Relaxed structures: Pmmn CuTe(001) on P63/mmc WS2(0001)

4 cells of CuTe(001) on 6 of WS2(0001), with [100] along [11-20]; the film is strained by +3.3% and −0.9% in the plane and −1.6% along its normal. The learned potential PET-MAD placed the film on the substrate, for up to three pairs of terminations. DFT then relaxed up to 6 Å on each side of the interface, with the rest of the substrate held and the rest of the film rigid, and the same atoms of each slab alone.

The interface (16 Cu, 48 S, 16 Te and 24 W atoms), relaxed in r2SCAN+rVV10:
104
Lattice="3.1674 0 0 0 16.4583 0 0 0 50.4" pbc="T T F"
S 1.585 0.913 7.366
S 0.001 3.656 7.366
S 1.585 6.399 7.366
S 0.001 9.143 7.366
S 1.585 11.886 7.366
S 0.001 14.629 7.366
W 3.167 1.827 8.927
W 1.583 4.57 8.927
W 3.167 7.314 8.927
W 1.583 10.056 8.927
W 3.167 12.8 8.927
W 1.583 15.543 8.927
S 1.584 0.914 10.489
S 0 3.657 10.489
S 1.584 6.4 10.489
S 0 9.143 10.489
S 1.584 11.886 10.489
S 0 14.63 10.489
S 0 1.829 13.542
S 1.584 4.572 13.542
S 0 7.315 13.542
S 1.584 10.058 13.542
S 0 12.801 13.542
S 1.584 15.544 13.542
W 1.584 0.914 15.104
W 0 3.657 15.104
W 1.584 6.401 15.104
W 0 9.143 15.104
W 1.584 11.887 15.104
W 0 14.63 15.104
S 0 1.829 16.666
S 1.584 4.572 16.666
S 0 7.315 16.666
S 1.584 10.058 16.666
S 0 12.801 16.666
S 1.584 15.544 16.666
S 1.584 0.914 19.752
S 0 3.657 19.752
S 1.584 6.401 19.752
S 0 9.143 19.752
S 1.584 11.887 19.752
S 0 14.63 19.752
W 0 1.829 21.314
W 1.584 4.572 21.314
W 0 7.315 21.314
W 1.584 10.058 21.314
W 0 12.801 21.314
W 1.584 15.544 21.314
S 1.584 0.914 22.875
S 0 3.657 22.875
S 1.584 6.401 22.875
S 0 9.143 22.875
S 1.584 11.887 22.875
S 0 14.63 22.875
S 3.165 1.815 25.926
S 1.573 4.571 25.916
S 3.161 7.31 25.932
S 1.578 10.044 25.926
S 0.002 12.8 25.916
S 1.582 15.539 25.931
W 1.583 0.908 27.495
W 3.156 3.651 27.475
W 1.577 6.394 27.492
W 3.16 9.137 27.495
W 1.586 11.881 27.475
W 3.166 14.623 27.491
S 1.568 4.558 29.036
S 0.007 12.787 29.037
S 0.001 1.832 29.051
S 3.162 7.305 29.062
S 1.575 10.062 29.05
S 1.58 15.534 29.062
Te 2.309 0.794 32.47
Te 2.409 4.927 32.482
Te 2.37 9.018 32.473
Te 2.273 13.155 32.477
Cu 2.355 2.857 34.07
Cu 2.38 6.975 34.09
Cu 2.324 11.086 34.067
Cu 2.301 15.205 34.084
Cu 0.742 0.8 34.661
Cu 0.782 4.917 34.672
Cu 0.769 9.03 34.663
Cu 0.732 13.146 34.667
Te 0.77 2.856 36.266
Te 0.794 6.976 36.277
Te 0.743 11.087 36.264
Te 0.72 15.204 36.273
Te 2.336 0.801 39.385
Te 2.336 4.916 39.385
Te 2.336 9.03 39.385
Te 2.336 13.145 39.385
Cu 2.348 2.86 40.984
Cu 2.348 6.974 40.984
Cu 2.348 11.089 40.984
Cu 2.348 15.204 40.984
Cu 0.758 0.793 41.56
Cu 0.758 4.908 41.56
Cu 0.758 9.023 41.56
Cu 0.758 13.137 41.56
Te 0.755 2.851 43.168
Te 0.755 6.965 43.168
Te 0.755 11.08 43.168
Te 0.755 15.195 43.168

The strained slab of Pmmn CuTe(001) alone (16 Cu and 16 Te atoms), relaxed in r2SCAN+rVV10:
32
Lattice="3.1674 0 0 0 16.4583 0 0 0 24" pbc="T T F"
Te 2.336 0.795 6.704
Te 2.336 4.909 6.704
Te 2.336 9.024 6.704
Te 2.336 13.138 6.704
Cu 2.336 2.851 8.316
Cu 2.336 6.965 8.316
Cu 2.336 11.08 8.316
Cu 2.336 15.195 8.316
Cu 0.752 0.794 8.891
Cu 0.752 4.909 8.891
Cu 0.752 9.023 8.891
Cu 0.752 13.138 8.891
Te 0.751 2.853 10.491
Te 0.751 6.968 10.491
Te 0.751 11.082 10.491
Te 0.751 15.197 10.491
Te 2.34 0.8 13.512
Te 2.34 4.915 13.512
Te 2.34 9.03 13.512
Te 2.34 13.144 13.512
Cu 2.352 2.859 15.112
Cu 2.352 6.973 15.112
Cu 2.352 11.088 15.112
Cu 2.352 15.203 15.112
Cu 0.762 0.792 15.687
Cu 0.762 4.907 15.687
Cu 0.762 9.022 15.687
Cu 0.762 13.136 15.687
Te 0.759 2.85 17.296
Te 0.759 6.965 17.296
Te 0.759 11.079 17.296
Te 0.759 15.194 17.296
